Relaxed structures from a DFT study of these cases:
- a 2-atom W cluster on bare tetragonal W2N(001), of the β-Mo2N type
- a single W adatom on bare tetragonal W2N(001), of the β-Mo2N type
- a 3-atom W cluster on bare tetragonal W2N(001), of the β-Mo2N type
- a 4-atom W cluster on bare tetragonal W2N(001), of the β-Mo2N type
- a 5-atom W cluster on bare tetragonal W2N(001), of the β-Mo2N type
- a 6-atom W cluster on bare tetragonal W2N(001), of the β-Mo2N type

They can include metastable forms and reference structures, such as a clean host or a free molecule. Learned potentials proposed many of the starting structures, and made any amorphous part.

A slab (N32W69), relaxed in PBEsol with the first 48 atoms held:
101
Lattice="12.1025 0 0 0 12.1025 0 0 0 24.8" pbc="T T F"
W 3.026 0 2
W 9.077 0 2
W 0 3.026 2
W 6.051 3.026 2
W 3.026 6.051 2
W 9.077 6.051 2
W 0 9.077 2
W 6.051 9.077 2
N 4.538 1.513 2.143
N 10.59 1.513 2.143
N 1.513 4.538 2.143
N 7.564 4.538 2.143
N 4.538 7.564 2.143
N 10.59 7.564 2.143
N 1.513 10.59 2.143
N 7.564 10.59 2.143
W 0 0 2.286
W 6.051 0 2.286
W 3.026 3.026 2.286
W 9.077 3.026 2.286
W 0 6.051 2.286
W 6.051 6.051 2.286
W 3.026 9.077 2.286
W 9.077 9.077 2.286
W 1.513 1.513 3.96
W 7.564 1.513 3.96
W 4.538 4.538 3.96
W 10.59 4.538 3.96
W 1.513 7.564 3.96
W 7.564 7.564 3.96
W 4.538 10.59 3.96
W 10.59 10.59 3.96
N 3.026 0 4.103
N 9.077 0 4.103
N 0 3.026 4.103
N 6.051 3.026 4.103
N 3.026 6.051 4.103
N 9.077 6.051 4.103
N 0 9.077 4.103
N 6.051 9.077 4.103
W 4.538 1.513 4.246
W 10.59 1.513 4.246
W 1.513 4.538 4.246
W 7.564 4.538 4.246
W 4.538 7.564 4.246
W 10.59 7.564 4.246
W 1.513 10.59 4.246
W 7.564 10.59 4.246
W 0 0 5.856
N 7.558 1.519 6.049
W 9.003 3.099 6.043
N 4.543 4.544 6.043
N 1.518 7.559 6.049
W 3.099 9.003 6.045
W 6.047 0.008 6.097
N 1.518 1.519 6.089
W 3.048 3.049 6.074
N 10.583 4.546 6.056
W 0.009 6.048 6.096
W 6.044 6.045 6.103
N 7.558 7.558 6.052
W 9.05 9.05 6.102
N 4.545 10.584 6.057
N 10.598 10.599 6.12
W 3.148 0.11 6.271
W 0.11 3.149 6.273
W 6.071 3.056 6.311
W 9.053 6.032 6.314
W 3.056 6.072 6.311
W 12.004 8.965 6.293
W 6.032 9.053 6.314
W 8.963 12.004 6.292
N 0.077 0.077 7.869
W 10.56 1.569 8.016
W 4.587 4.588 8.04
W 7.552 4.554 7.967
W 7.518 7.519 8.046
W 4.554 7.553 7.967
W 1.57 10.562 8.016
W 7.636 1.44 8.099
W 4.482 1.468 8.071
W 1.467 4.481 8.073
W 10.684 4.455 8.108
W 1.442 7.638 8.099
W 10.652 7.557 8.081
W 4.454 10.685 8.108
W 7.555 10.652 8.081
W 1.604 1.598 8.213
N 3.127 3.126 8.227
N 8.983 3.124 8.169
N 3.125 8.985 8.171
W 10.38 10.383 8.206
N 6.038 0.015 8.26
N 0.015 6.04 8.257
N 8.948 8.95 8.28
N 6.052 6.052 8.37
W 9.421 0.107 9.675
W 11.979 2.637 9.748
W 0.105 9.419 9.673
W 2.628 11.975 9.757
W 12.078 12.078 9.859

A slab (N32W69), relaxed in PBEsol with the first 48 atoms held:
101
Lattice="12.1025 0 0 0 12.1025 0 0 0 24.8" pbc="T T F"
W 3.026 0 2
W 9.077 0 2
W 0 3.026 2
W 6.051 3.026 2
W 3.026 6.051 2
W 9.077 6.051 2
W 0 9.077 2
W 6.051 9.077 2
N 4.538 1.513 2.143
N 10.59 1.513 2.143
N 1.513 4.538 2.143
N 7.564 4.538 2.143
N 4.538 7.564 2.143
N 10.59 7.564 2.143
N 1.513 10.59 2.143
N 7.564 10.59 2.143
W 0 0 2.286
W 6.051 0 2.286
W 3.026 3.026 2.286
W 9.077 3.026 2.286
W 0 6.051 2.286
W 6.051 6.051 2.286
W 3.026 9.077 2.286
W 9.077 9.077 2.286
W 1.513 1.513 3.96
W 7.564 1.513 3.96
W 4.538 4.538 3.96
W 10.59 4.538 3.96
W 1.513 7.564 3.96
W 7.564 7.564 3.96
W 4.538 10.59 3.96
W 10.59 10.59 3.96
N 3.026 0 4.103
N 9.077 0 4.103
N 0 3.026 4.103
N 6.051 3.026 4.103
N 3.026 6.051 4.103
N 9.077 6.051 4.103
N 0 9.077 4.103
N 6.051 9.077 4.103
W 4.538 1.513 4.246
W 10.59 1.513 4.246
W 1.513 4.538 4.246
W 7.564 4.538 4.246
W 4.538 7.564 4.246
W 10.59 7.564 4.246
W 1.513 10.59 4.246
W 7.564 10.59 4.246
W 9.034 3.069 5.958
W 0.044 12.06 5.958
W 6.033 0.003 6.114
N 1.513 1.513 6.075
N 7.562 1.513 6.073
W 3.044 3.022 6.113
N 4.537 4.544 6.056
N 10.59 4.538 6.075
W 6.033 6.069 6.106
W 12.099 6.07 6.113
N 1.518 7.562 6.056
N 7.558 7.565 6.055
W 3.044 9.059 6.106
W 9.08 9.059 6.114
N 4.54 10.584 6.056
N 10.59 10.588 6.073
W 3.038 0.018 6.316
W 6.04 3.007 6.316
W 0.122 3.148 6.308
W 3.062 6.087 6.333
W 9.095 6.064 6.316
W 6.017 9.043 6.333
W 12.084 9.066 6.315
W 8.955 11.981 6.301
W 10.584 1.508 7.904
W 4.54 1.513 7.989
N 9.029 3.07 7.995
W 7.548 4.554 7.991
W 4.539 7.565 7.994
W 10.59 7.566 7.989
W 1.529 10.573 7.991
N 0.044 12.054 7.994
W 7.502 1.386 8.143
W 1.586 1.635 8.143
W 1.488 4.514 8.084
W 4.602 4.534 8.053
W 10.712 4.612 8.143
W 7.568 7.503 8.052
W 1.508 7.628 8.052
W 10.463 10.528 8.142
W 4.478 10.594 8.052
W 7.594 10.619 8.081
N 3.116 3.071 8.315
N 0.045 6.142 8.315
N 6.03 6.073 8.344
N 9.032 8.989 8.315
N 3.048 9.056 8.344
N 5.964 12.058 8.316
W 9.295 0.218 9.8
W 11.904 2.827 9.779
W 11.863 0.252 10.003
W 9.33 2.786 10.004
W 10.619 1.541 11.683

A slab (N32W69), relaxed in PBEsol with the first 48 atoms held:
101
Lattice="12.1025 0 0 0 12.1025 0 0 0 24.8" pbc="T T F"
W 3.026 0 2
W 9.077 0 2
W 0 3.026 2
W 6.051 3.026 2
W 3.026 6.051 2
W 9.077 6.051 2
W 0 9.077 2
W 6.051 9.077 2
N 4.538 1.513 2.143
N 10.59 1.513 2.143
N 1.513 4.538 2.143
N 7.564 4.538 2.143
N 4.538 7.564 2.143
N 10.59 7.564 2.143
N 1.513 10.59 2.143
N 7.564 10.59 2.143
W 0 0 2.286
W 6.051 0 2.286
W 3.026 3.026 2.286
W 9.077 3.026 2.286
W 0 6.051 2.286
W 6.051 6.051 2.286
W 3.026 9.077 2.286
W 9.077 9.077 2.286
W 1.513 1.513 3.96
W 7.564 1.513 3.96
W 4.538 4.538 3.96
W 10.59 4.538 3.96
W 1.513 7.564 3.96
W 7.564 7.564 3.96
W 4.538 10.59 3.96
W 10.59 10.59 3.96
N 3.026 0 4.103
N 9.077 0 4.103
N 0 3.026 4.103
N 6.051 3.026 4.103
N 3.026 6.051 4.103
N 9.077 6.051 4.103
N 0 9.077 4.103
N 6.051 9.077 4.103
W 4.538 1.513 4.246
W 10.59 1.513 4.246
W 1.513 4.538 4.246
W 7.564 4.538 4.246
W 4.538 7.564 4.246
W 10.59 7.564 4.246
W 1.513 10.59 4.246
W 7.564 10.59 4.246
W 0.009 0.048 6.041
N 7.548 1.53 6.04
N 4.561 4.53 6.023
N 10.566 4.554 6.034
N 4.542 10.565 6.037
W 6.034 0.023 6.095
N 1.52 1.525 6.076
W 3.021 3.018 6.061
W 8.999 3.091 6.051
W 0.04 6.008 6.076
W 6.066 6.022 6.073
N 1.517 7.55 6.087
N 7.578 7.567 6.074
N 10.58 10.574 6.126
W 3.129 0.093 6.244
W 3.114 8.959 6.171
W 6.055 3.03 6.321
W 0.027 3.057 6.278
W 3.042 5.97 6.288
W 8.989 6.019 6.325
W 6.054 9.081 6.295
W 9.09 9.085 6.331
W 9.04 12.099 6.288
W 11.996 8.979 6.372
W 1.552 10.669 7.711
W 10.549 1.664 7.943
W 4.472 1.534 8.038
W 7.584 1.492 8.033
W 1.518 4.422 7.954
W 4.555 4.491 8.021
W 7.557 4.535 7.975
W 10.605 4.492 8.021
W 10.614 7.395 8.028
W 4.438 7.48 8.042
W 7.493 10.56 8.038
W 1.498 7.336 8.131
W 7.397 7.563 8.127
W 4.55 10.716 8.087
W 1.452 1.333 8.171
N 2.976 3.006 8.241
W 10.693 11.023 8.165
N 6.103 0.057 8.305
N 9.008 3.065 8.313
N 0.018 5.863 8.322
N 6.018 5.986 8.309
N 11.606 0.715 9.218
N 3.136 7.528 9.444
N 7.562 9.074 9.403
W 12.09 9.208 9.402
W 9.486 9.113 9.49
W 2.713 9.426 9.611
W 3.11 11.998 9.86
W 0.704 11.568 10.096

A slab (N32W69, net moment 0.6 μB), relaxed in r2SCAN+rVV10 with the first 48 atoms held:
101
Lattice="12.1025 0 0 0 12.1025 0 0 0 24.8" pbc="T T F"
W 3.026 0 2
W 9.077 0 2
W 0 3.026 2
W 6.051 3.026 2
W 3.026 6.051 2
W 9.077 6.051 2
W 0 9.077 2
W 6.051 9.077 2
N 4.538 1.513 2.143
N 10.59 1.513 2.143
N 1.513 4.538 2.143
N 7.564 4.538 2.143
N 4.538 7.564 2.143
N 10.59 7.564 2.143
N 1.513 10.59 2.143
N 7.564 10.59 2.143
W 0 0 2.286
W 6.051 0 2.286
W 3.026 3.026 2.286
W 9.077 3.026 2.286
W 0 6.051 2.286
W 6.051 6.051 2.286
W 3.026 9.077 2.286
W 9.077 9.077 2.286
W 1.513 1.513 3.96
W 7.564 1.513 3.96
W 4.538 4.538 3.96
W 10.59 4.538 3.96
W 1.513 7.564 3.96
W 7.564 7.564 3.96
W 4.538 10.59 3.96
W 10.59 10.59 3.96
N 3.026 0 4.103
N 9.077 0 4.103
N 0 3.026 4.103
N 6.051 3.026 4.103
N 3.026 6.051 4.103
N 9.077 6.051 4.103
N 0 9.077 4.103
N 6.051 9.077 4.103
W 4.538 1.513 4.246
W 10.59 1.513 4.246
W 1.513 4.538 4.246
W 7.564 4.538 4.246
W 4.538 7.564 4.246
W 10.59 7.564 4.246
W 1.513 10.59 4.246
W 7.564 10.59 4.246
W 0.001 0.002 5.849
W 3.047 3.047 6.02
W 9.001 3.102 6.028
N 4.536 4.536 6.044
W 3.102 9 6.029
W 6.045 0.01 6.071
N 1.519 1.519 6.104
N 7.561 1.52 6.051
N 10.58 4.546 6.062
W 0.01 6.045 6.067
W 6.035 6.035 6.112
N 1.52 7.56 6.051
N 7.554 7.554 6.057
W 9.049 9.049 6.094
N 4.545 10.579 6.062
N 10.607 10.607 6.14
W 3.158 0.119 6.288
W 6.082 3.076 6.326
W 0.119 3.158 6.289
W 9.043 6.027 6.328
W 3.077 6.082 6.326
W 11.997 8.947 6.321
W 6.027 9.043 6.328
W 8.947 11.997 6.322
N 0.084 0.083 7.876
W 10.57 1.57 8.038
W 7.56 4.551 7.976
W 4.551 7.56 7.976
W 1.571 10.573 8.038
W 7.637 1.438 8.116
W 4.464 1.468 8.069
W 10.707 4.439 8.132
W 1.466 4.463 8.07
W 4.607 4.606 8.052
W 7.518 7.519 8.056
W 10.669 7.546 8.098
W 1.44 7.641 8.116
W 4.441 10.71 8.131
W 7.547 10.668 8.099
N 3.118 3.118 8.174
N 8.988 3.125 8.156
N 0.024 6.033 8.247
N 3.126 8.989 8.157
W 10.355 10.355 8.222
N 6.032 0.024 8.254
W 1.579 1.575 8.263
N 8.934 8.934 8.304
N 6.059 6.059 8.413
W 9.39 0.099 9.675
W 0.099 9.39 9.675
W 11.962 2.621 9.794
W 2.614 11.959 9.801
W 12.056 12.057 9.884

A slab (N32W69), relaxed in RPBE with the first 48 atoms held:
101
Lattice="12.1025 0 0 0 12.1025 0 0 0 24.8" pbc="T T F"
W 3.026 0 2
W 9.077 0 2
W 0 3.026 2
W 6.051 3.026 2
W 3.026 6.051 2
W 9.077 6.051 2
W 0 9.077 2
W 6.051 9.077 2
N 4.538 1.513 2.143
N 10.59 1.513 2.143
N 1.513 4.538 2.143
N 7.564 4.538 2.143
N 4.538 7.564 2.143
N 10.59 7.564 2.143
N 1.513 10.59 2.143
N 7.564 10.59 2.143
W 0 0 2.286
W 6.051 0 2.286
W 3.026 3.026 2.286
W 9.077 3.026 2.286
W 0 6.051 2.286
W 6.051 6.051 2.286
W 3.026 9.077 2.286
W 9.077 9.077 2.286
W 1.513 1.513 3.96
W 7.564 1.513 3.96
W 4.538 4.538 3.96
W 10.59 4.538 3.96
W 1.513 7.564 3.96
W 7.564 7.564 3.96
W 4.538 10.59 3.96
W 10.59 10.59 3.96
N 3.026 0 4.103
N 9.077 0 4.103
N 0 3.026 4.103
N 6.051 3.026 4.103
N 3.026 6.051 4.103
N 9.077 6.051 4.103
N 0 9.077 4.103
N 6.051 9.077 4.103
W 4.538 1.513 4.246
W 10.59 1.513 4.246
W 1.513 4.538 4.246
W 7.564 4.538 4.246
W 4.538 7.564 4.246
W 10.59 7.564 4.246
W 1.513 10.59 4.246
W 7.564 10.59 4.246
W -0.001 12.101 5.924
N 7.56 1.521 6.112
W 3.041 3.042 6.142
W 9.023 3.079 6.078
N 4.54 4.54 6.102
N 10.582 4.545 6.114
N 1.521 7.56 6.112
N 7.558 7.559 6.107
W 3.08 9.023 6.079
N 4.545 10.582 6.114
W 6.05 0.002 6.212
N 1.503 1.504 6.166
W 6.047 6.047 6.173
W 0.002 6.051 6.213
W 9.061 9.06 6.154
N 10.599 10.599 6.173
W 3.148 0.104 6.359
W 0.104 3.149 6.359
W 6.073 3.056 6.391
W 9.049 6.03 6.39
W 3.057 6.073 6.391
W 6.03 9.047 6.393
W 12.002 8.955 6.363
W 8.954 12.001 6.363
N 0.004 0.004 8.014
W 7.561 4.539 8.067
W 4.597 4.6 8.144
W 7.517 7.504 8.144
W 4.543 7.563 8.067
W 7.59 1.399 8.215
W 4.475 1.483 8.184
W 10.524 1.579 8.221
N 8.988 3.112 8.238
W 1.483 4.476 8.184
W 10.706 4.502 8.219
W 1.403 7.589 8.214
W 10.621 7.611 8.19
N 3.112 8.988 8.24
W 1.579 10.524 8.222
W 7.609 10.618 8.188
W 4.5 10.706 8.219
N 3.115 3.115 8.341
W 10.481 10.482 8.346
W 1.589 1.589 8.353
N 8.98 8.98 8.366
N 6.045 0.001 8.465
N 0.002 6.047 8.466
N 6.054 6.053 8.545
W 9.411 0.106 9.915
W 11.987 2.665 9.937
W 0.103 9.412 9.916
W 2.665 11.987 9.938
W 12.092 12.092 10.068

A slab (N32W69, net moment 0.2 μB), relaxed in r2SCAN+rVV10 with the first 48 atoms held:
101
Lattice="12.1025 0 0 0 12.1025 0 0 0 24.8" pbc="T T F"
W 3.026 0 2
W 9.077 0 2
W 0 3.026 2
W 6.051 3.026 2
W 3.026 6.051 2
W 9.077 6.051 2
W 0 9.077 2
W 6.051 9.077 2
N 4.538 1.513 2.143
N 10.59 1.513 2.143
N 1.513 4.538 2.143
N 7.564 4.538 2.143
N 4.538 7.564 2.143
N 10.59 7.564 2.143
N 1.513 10.59 2.143
N 7.564 10.59 2.143
W 0 0 2.286
W 6.051 0 2.286
W 3.026 3.026 2.286
W 9.077 3.026 2.286
W 0 6.051 2.286
W 6.051 6.051 2.286
W 3.026 9.077 2.286
W 9.077 9.077 2.286
W 1.513 1.513 3.96
W 7.564 1.513 3.96
W 4.538 4.538 3.96
W 10.59 4.538 3.96
W 1.513 7.564 3.96
W 7.564 7.564 3.96
W 4.538 10.59 3.96
W 10.59 10.59 3.96
N 3.026 0 4.103
N 9.077 0 4.103
N 0 3.026 4.103
N 6.051 3.026 4.103
N 3.026 6.051 4.103
N 9.077 6.051 4.103
N 0 9.077 4.103
N 6.051 9.077 4.103
W 4.538 1.513 4.246
W 10.59 1.513 4.246
W 1.513 4.538 4.246
W 7.564 4.538 4.246
W 4.538 7.564 4.246
W 10.59 7.564 4.246
W 1.513 10.59 4.246
W 7.564 10.59 4.246
W 9.032 3.07 5.937
W 0.045 12.058 5.936
W 6.034 0.007 6.12
N 1.507 1.507 6.081
N 7.567 1.518 6.079
W 3.042 3.02 6.12
N 4.532 4.543 6.063
N 10.584 4.533 6.081
W 6.032 6.07 6.106
W 12.095 6.069 6.12
N 1.517 7.558 6.062
N 7.558 7.569 6.061
W 3.044 9.06 6.106
W 9.085 9.059 6.119
N 4.543 10.585 6.062
N 10.595 10.593 6.079
W 3.04 0.013 6.331
W 6.037 3.012 6.331
W 0.136 3.162 6.33
W 9.09 6.067 6.33
W 12.088 9.061 6.331
W 8.941 11.967 6.324
W 3.071 6.098 6.352
W 6.01 9.036 6.352
W 10.587 1.51 7.914
W 4.54 1.515 7.989
N 9.035 3.066 7.984
W 7.558 4.546 8.001
W 4.54 7.566 8.003
W 10.591 7.566 7.99
W 1.521 10.584 8.003
N 0.039 12.062 7.981
W 1.501 4.527 8.087
W 4.61 4.536 8.064
W 7.569 7.497 8.063
W 1.51 7.636 8.064
W 4.471 10.596 8.064
W 7.583 10.608 8.088
W 7.489 1.375 8.154
W 1.599 1.651 8.155
W 10.727 4.626 8.156
W 10.452 10.514 8.154
N 3.128 3.08 8.355
N 6.031 6.075 8.37
N 0.055 6.154 8.353
N 9.027 8.977 8.35
N 3.05 9.056 8.37
N 5.951 12.053 8.354
W 9.293 0.215 9.817
W 11.903 2.823 9.806
W 11.851 0.257 10.016
W 9.343 2.773 10.02
W 10.613 1.53 11.721

A slab (N32W69), relaxed in RPBE with the first 48 atoms held:
101
Lattice="12.1025 0 0 0 12.1025 0 0 0 24.8" pbc="T T F"
W 3.026 0 2
W 9.077 0 2
W 0 3.026 2
W 6.051 3.026 2
W 3.026 6.051 2
W 9.077 6.051 2
W 0 9.077 2
W 6.051 9.077 2
N 4.538 1.513 2.143
N 10.59 1.513 2.143
N 1.513 4.538 2.143
N 7.564 4.538 2.143
N 4.538 7.564 2.143
N 10.59 7.564 2.143
N 1.513 10.59 2.143
N 7.564 10.59 2.143
W 0 0 2.286
W 6.051 0 2.286
W 3.026 3.026 2.286
W 9.077 3.026 2.286
W 0 6.051 2.286
W 6.051 6.051 2.286
W 3.026 9.077 2.286
W 9.077 9.077 2.286
W 1.513 1.513 3.96
W 7.564 1.513 3.96
W 4.538 4.538 3.96
W 10.59 4.538 3.96
W 1.513 7.564 3.96
W 7.564 7.564 3.96
W 4.538 10.59 3.96
W 10.59 10.59 3.96
N 3.026 0 4.103
N 9.077 0 4.103
N 0 3.026 4.103
N 6.051 3.026 4.103
N 3.026 6.051 4.103
N 9.077 6.051 4.103
N 0 9.077 4.103
N 6.051 9.077 4.103
W 4.538 1.513 4.246
W 10.59 1.513 4.246
W 1.513 4.538 4.246
W 7.564 4.538 4.246
W 4.538 7.564 4.246
W 10.59 7.564 4.246
W 1.513 10.59 4.246
W 7.564 10.59 4.246
W 9.037 3.066 6.039
W 0.04 12.063 6.039
N 1.512 1.51 6.134
N 7.564 1.516 6.132
N 4.537 4.541 6.116
N 10.587 4.537 6.133
N 1.516 7.563 6.116
N 7.561 7.565 6.116
N 4.539 10.587 6.116
N 10.593 10.59 6.132
W 6.033 0.01 6.192
W 3.044 3.015 6.191
W 6.041 6.061 6.173
W 12.092 6.07 6.191
W 3.035 9.067 6.173
W 9.087 9.059 6.192
W 3.037 0.013 6.404
W 6.041 3.012 6.404
W 0.118 3.143 6.391
W 3.064 6.09 6.414
W 9.09 6.062 6.404
W 6.014 9.039 6.414
W 12.089 9.067 6.404
W 8.961 11.986 6.383
W 4.54 1.513 8.099
W 10.585 1.509 8.067
N 9.031 3.069 8.124
W 7.546 4.556 8.115
W 4.539 7.565 8.105
W 10.59 7.566 8.099
W 1.531 10.571 8.116
N 0.043 12.056 8.124
W 1.484 4.51 8.193
W 4.596 4.54 8.154
W 7.561 7.509 8.154
W 1.514 7.621 8.154
W 4.483 10.587 8.154
W 7.597 10.622 8.189
W 7.514 1.38 8.254
W 1.573 1.641 8.254
W 10.718 4.598 8.254
W 10.457 10.54 8.253
N 3.119 3.073 8.47
N 0.047 6.144 8.47
N 6.027 6.076 8.513
N 9.03 8.986 8.471
N 3.05 9.053 8.513
N 5.96 12.055 8.472
W 9.28 0.203 10.013
W 11.917 2.84 9.994
W 11.868 0.245 10.189
W 9.322 2.791 10.189
W 10.617 1.54 11.919

A slab (N32W70), relaxed in PBEsol with the first 48 atoms held:
102
Lattice="12.1025 0 0 0 12.1025 0 0 0 24.8" pbc="T T F"
W 3.026 0 2
W 9.077 0 2
W 0 3.026 2
W 6.051 3.026 2
W 3.026 6.051 2
W 9.077 6.051 2
W 0 9.077 2
W 6.051 9.077 2
N 4.538 1.513 2.143
N 10.59 1.513 2.143
N 1.513 4.538 2.143
N 7.564 4.538 2.143
N 4.538 7.564 2.143
N 10.59 7.564 2.143
N 1.513 10.59 2.143
N 7.564 10.59 2.143
W 0 0 2.286
W 6.051 0 2.286
W 3.026 3.026 2.286
W 9.077 3.026 2.286
W 0 6.051 2.286
W 6.051 6.051 2.286
W 3.026 9.077 2.286
W 9.077 9.077 2.286
W 1.513 1.513 3.96
W 7.564 1.513 3.96
W 4.538 4.538 3.96
W 10.59 4.538 3.96
W 1.513 7.564 3.96
W 7.564 7.564 3.96
W 4.538 10.59 3.96
W 10.59 10.59 3.96
N 3.026 0 4.103
N 9.077 0 4.103
N 0 3.026 4.103
N 6.051 3.026 4.103
N 3.026 6.051 4.103
N 9.077 6.051 4.103
N 0 9.077 4.103
N 6.051 9.077 4.103
W 4.538 1.513 4.246
W 10.59 1.513 4.246
W 1.513 4.538 4.246
W 7.564 4.538 4.246
W 4.538 7.564 4.246
W 10.59 7.564 4.246
W 1.513 10.59 4.246
W 7.564 10.59 4.246
W 12.073 0.039 5.89
W 3.055 9.038 5.886
N 7.571 1.518 6.038
N 7.557 7.559 6.037
N 1.511 1.5 6.116
W 3.087 3.059 6.095
W 9.05 3.079 6.07
N 4.55 4.544 6.064
N 10.581 4.535 6.061
W 6.082 6.002 6.061
W 12.046 6.023 6.079
N 1.51 7.577 6.1
W 9.057 9.079 6.132
N 4.552 10.587 6.068
N 10.571 10.591 6.068
W 6.072 12.097 6.127
W 3.164 0.106 6.282
W 0 3.003 6.333
W 6.107 3.066 6.308
W 9.02 6.015 6.31
W 3.011 6.062 6.316
W 11.962 8.969 6.269
W 6.127 9.164 6.288
W 9 12.014 6.288
N 3.171 9.183 7.901
W 1.497 10.58 7.903
N 11.936 11.988 7.9
W 7.584 1.52 8.028
W 10.569 1.49 8.031
W 7.559 4.54 7.981
W 4.54 7.573 8.031
W 7.544 7.564 8.027
W 7.565 10.59 8.001
W 4.596 1.479 8.076
W 10.607 4.391 8.107
W 1.507 4.557 8.144
W 4.511 4.696 8.109
W 10.55 7.591 8.069
W 10.548 10.426 8.131
W 4.587 10.739 8.131
W 1.818 1.707 8.184
N 11.934 5.976 8.239
W 1.245 7.405 8.181
N 8.997 3.032 8.268
N 3.222 3.118 8.267
N 6.126 6.055 8.257
N 6.178 0.032 8.37
N 8.954 9.037 8.373
W 0.025 2.692 9.615
W 3.007 6.418 9.658
W 0.284 9.303 9.739
W 2.76 11.889 9.713
W 0.236 0.003 9.842
W 2.811 9.095 9.855

A slab (N32W70), relaxed in PBEsol with the first 48 atoms held:
102
Lattice="12.1025 0 0 0 12.1025 0 0 0 24.8" pbc="T T F"
W 3.026 0 2
W 9.077 0 2
W 0 3.026 2
W 6.051 3.026 2
W 3.026 6.051 2
W 9.077 6.051 2
W 0 9.077 2
W 6.051 9.077 2
N 4.538 1.513 2.143
N 10.59 1.513 2.143
N 1.513 4.538 2.143
N 7.564 4.538 2.143
N 4.538 7.564 2.143
N 10.59 7.564 2.143
N 1.513 10.59 2.143
N 7.564 10.59 2.143
W 0 0 2.286
W 6.051 0 2.286
W 3.026 3.026 2.286
W 9.077 3.026 2.286
W 0 6.051 2.286
W 6.051 6.051 2.286
W 3.026 9.077 2.286
W 9.077 9.077 2.286
W 1.513 1.513 3.96
W 7.564 1.513 3.96
W 4.538 4.538 3.96
W 10.59 4.538 3.96
W 1.513 7.564 3.96
W 7.564 7.564 3.96
W 4.538 10.59 3.96
W 10.59 10.59 3.96
N 3.026 0 4.103
N 9.077 0 4.103
N 0 3.026 4.103
N 6.051 3.026 4.103
N 3.026 6.051 4.103
N 9.077 6.051 4.103
N 0 9.077 4.103
N 6.051 9.077 4.103
W 4.538 1.513 4.246
W 10.59 1.513 4.246
W 1.513 4.538 4.246
W 7.564 4.538 4.246
W 4.538 7.564 4.246
W 10.59 7.564 4.246
W 1.513 10.59 4.246
W 7.564 10.59 4.246
W 2.994 9.107 5.886
N 7.57 1.517 6.049
W 6.085 6.001 5.999
N 10.589 10.595 6.046
W 6.078 0.03 6.083
W 12.065 0.07 6.079
N 1.501 1.519 6.062
W 2.997 3.011 6.089
W 9.088 3.019 6.093
N 4.524 4.533 6.059
N 10.585 4.535 6.051
W 12.093 6.041 6.139
N 7.564 7.545 6.067
N 1.503 7.553 6.076
W 9.096 9.056 6.107
N 4.538 10.577 6.112
W 3.053 0.021 6.318
W 9.134 0.045 6.311
W 6.052 3.04 6.309
W 12.066 3.005 6.328
W 2.9 5.926 6.278
W 9.088 6.06 6.321
W 12.03 8.98 6.285
W 6.18 9.162 6.323
W 4.488 7.532 7.91
N 2.857 8.947 7.895
W 10.577 1.511 7.985
W 7.602 1.609 8.042
W 7.581 4.508 7.986
W 10.556 4.519 8.043
W 10.607 7.562 7.995
W 1.527 10.59 8.028
W 10.64 10.563 8.036
W 1.555 1.391 8.115
W 4.499 1.545 8.051
W 4.44 4.522 8.128
W 1.564 4.562 8.081
N 6.118 5.992 8.058
W 7.625 7.688 8.133
W 7.611 10.562 8.074
W 1.45 7.403 8.163
W 4.78 10.859 8.181
N 12.022 0.034 8.256
N 6.222 0.14 8.269
N 2.98 2.997 8.257
N 9.18 9.089 8.327
N 9.109 3.036 8.359
N 11.989 5.974 8.361
W 5.849 8.987 9.711
W 2.985 11.76 9.667
W 3.293 6.319 9.869
W 3.232 9.067 9.881
W 5.796 6.399 10.039
W 4.488 7.789 11.624

A slab (N32W70), relaxed in PBEsol with the first 48 atoms held:
102
Lattice="12.1025 0 0 0 12.1025 0 0 0 24.8" pbc="T T F"
W 3.026 0 2
W 9.077 0 2
W 0 3.026 2
W 6.051 3.026 2
W 3.026 6.051 2
W 9.077 6.051 2
W 0 9.077 2
W 6.051 9.077 2
N 4.538 1.513 2.143
N 10.59 1.513 2.143
N 1.513 4.538 2.143
N 7.564 4.538 2.143
N 4.538 7.564 2.143
N 10.59 7.564 2.143
N 1.513 10.59 2.143
N 7.564 10.59 2.143
W 0 0 2.286
W 6.051 0 2.286
W 3.026 3.026 2.286
W 9.077 3.026 2.286
W 0 6.051 2.286
W 6.051 6.051 2.286
W 3.026 9.077 2.286
W 9.077 9.077 2.286
W 1.513 1.513 3.96
W 7.564 1.513 3.96
W 4.538 4.538 3.96
W 10.59 4.538 3.96
W 1.513 7.564 3.96
W 7.564 7.564 3.96
W 4.538 10.59 3.96
W 10.59 10.59 3.96
N 3.026 0 4.103
N 9.077 0 4.103
N 0 3.026 4.103
N 6.051 3.026 4.103
N 3.026 6.051 4.103
N 9.077 6.051 4.103
N 0 9.077 4.103
N 6.051 9.077 4.103
W 4.538 1.513 4.246
W 10.59 1.513 4.246
W 1.513 4.538 4.246
W 7.564 4.538 4.246
W 4.538 7.564 4.246
W 10.59 7.564 4.246
W 1.513 10.59 4.246
W 7.564 10.59 4.246
N 7.566 1.511 6.035
N 4.563 4.514 6.046
N 1.542 7.535 6.023
N 10.56 10.619 6.043
W 6.068 0.013 6.083
W 12.039 0.094 6.119
N 1.51 1.536 6.057
W 3.069 3.033 6.066
W 9.064 3.009 6.083
N 10.579 4.538 6.052
W 0.081 5.957 6.126
W 6.044 6.008 6.066
N 7.541 7.567 6.057
W 3.12 8.996 6.126
W 8.983 9.141 6.119
N 4.539 10.601 6.052
W 12.062 9.118 6.234
W 3.132 0.113 6.276
W 12.05 2.99 6.295
W 8.964 5.945 6.276
W 3.024 6.053 6.311
W 6.086 9.13 6.295
W 9.088 12.092 6.318
W 6.072 3.005 6.351
W 10.54 7.506 7.816
W 1.571 10.64 7.816
W 4.541 1.507 7.981
W 7.617 1.46 8.032
W 7.57 4.536 7.981
W 10.681 1.494 8.077
W 1.514 1.566 8.116
W 10.529 4.451 8.094
W 4.41 4.666 8.137
W 7.511 7.563 8.115
W 1.408 7.669 8.083
W 7.583 10.498 8.077
W 10.665 10.515 8.144
W 4.626 10.65 8.095
N 3.074 2.987 8.225
W 1.444 4.497 8.182
N 6.09 6.003 8.225
W 4.58 7.633 8.181
N 6.116 0.018 8.319
N 9.059 2.961 8.319
N 0.027 1.4 9.425
N 11.993 4.569 9.438
N 7.677 9.05 9.425
N 4.508 9.186 9.438
W 2.853 6.224 9.493
W 11.804 6.497 9.687
W 9.587 8.763 9.71
W 2.58 9.375 9.687
W 0.314 11.592 9.711
W 0.036 9.04 10.024
